Relaxed crystal structures

ScCr3S6 (R-3), relaxed in r2SCAN+rVV10:
{"group": "R-3", "cell": {"a": 6.072, "c": 16.978}, "sites": [["Sc", "3a", 0, 0, 0], ["Cr", "3b", 0, 0, 0.5], ["Cr", "6c", 0, 0, 0.326], ["S", "18f", 0.3259, -0.0226, 0.252]]}

ScCrS3 (R-3), relaxed in r2SCAN+rVV10:
{"group": "R-3", "cell": {"a": 6.198, "c": 16.952}, "sites": [["Cr", "3a", 0, 0, 0], ["Cr", "3b", 0, 0, 0.5], ["Sc", "6c", 0, 0, 0.3166], ["S", "18f", 0.3622, -0.002, 0.2501]]}

ScCr2VS6 (R-3), relaxed in r2SCAN+rVV10:
{"group": "R-3", "cell": {"a": 6.114, "c": 16.998}, "sites": [["Sc", "3a", 0, 0, 0], ["V", "3b", 0, 0, 0.5], ["Cr", "6c", 0, 0, 0.3249], ["S", "18f", 0.3246, -0.023, 0.2527]]}

LuCr2VS6 (R-3), relaxed in r2SCAN+rVV10:
{"group": "R-3", "cell": {"a": 6.205, "c": 17.078}, "sites": [["Lu", "3a", 0, 0, 0], ["V", "3b", 0, 0, 0.5], ["Cr", "6c", 0, 0, 0.325], ["S", "18f", 0.3159, -0.032, 0.2524]]}

CrVS3 (R-3), relaxed in r2SCAN+rVV10:
{"group": "R-3", "cell": {"a": 5.963, "c": 16.406}, "sites": [["V", "6c", 0, 0, 0.34], ["Cr", "6c", 0, 0, 0.1585], ["S", "18f", 0.3191, 0.001, 0.2488]]}

CrVS3 (R3c), relaxed in r2SCAN+rVV10:
{"group": "R3c", "cell": {"a": 6.055, "c": 16.17}, "sites": [["V", "6a", 0, 0, 0.341], ["Cr", "6a", 0, 0, 0.1543], ["S", "18b", 0.3153, 0.0012, 0.2505]]}

InCr2VS6 (R-3), relaxed in r2SCAN+rVV10:
{"group": "R-3", "cell": {"a": 6.203, "c": 16.924}, "sites": [["In", "3a", 0, 0, 0], ["V", "3b", 0, 0, 0.5], ["Cr", "6c", 0, 0, 0.3252], ["S", "18f", 0.3196, -0.0296, 0.2533]]}

Cr2RhVS6 (R-3), relaxed in r2SCAN+rVV10:
{"group": "R-3", "cell": {"a": 5.971, "c": 16.561}, "sites": [["Rh", "3a", 0, 0, 0], ["V", "3b", 0, 0, 0.5], ["Cr", "6c", 0, 0, 0.3257], ["S", "18f", 0.3408, -0.0061, 0.2538]]}

MgCr2VS6 (R-3), relaxed in r2SCAN+rVV10:
{"group": "R-3", "cell": {"a": 6.096, "c": 16.645}, "sites": [["Mg", "3a", 0, 0, 0], ["Cr", "6c", 0, 0, 0.3237], ["V", "3b", 0, 0, 0.5], ["S", "18f", 0.009, 0.3177, 0.4144]]}

ScCr2NbS6 (R-3), relaxed in r2SCAN+rVV10:
{"group": "R-3", "cell": {"a": 6.156, "c": 17.588}, "sites": [["Sc", "3a", 0, 0, 0], ["Nb", "3b", 0, 0, 0.5], ["Cr", "6c", 0, 0, 0.3252], ["S", "18f", 0.325, -0.0198, 0.2551]]}

YCr2NbS6 (R-3), relaxed in r2SCAN+rVV10:
{"group": "R-3", "cell": {"a": 6.315, "c": 17.66}, "sites": [["Y", "3a", 0, 0, 0], ["Nb", "3b", 0, 0, 0.5], ["Cr", "6c", 0, 0, 0.325], ["S", "18f", 0.3102, -0.0349, 0.2543]]}

Cr3S4 (C2/m), relaxed in r2SCAN+rVV10:
{"group": "I2/m", "cell": {"a": 5.927, "b": 3.455, "c": 11.341, "beta": 91.69}, "sites": [["Cr", "2a", 0, 0, 0], ["Cr", "4i", -0.0227, 0, 0.2603], ["S", "4i", 0.3463, 0, 0.3626], ["S", "4i", 0.3323, 0, 0.8778]]}
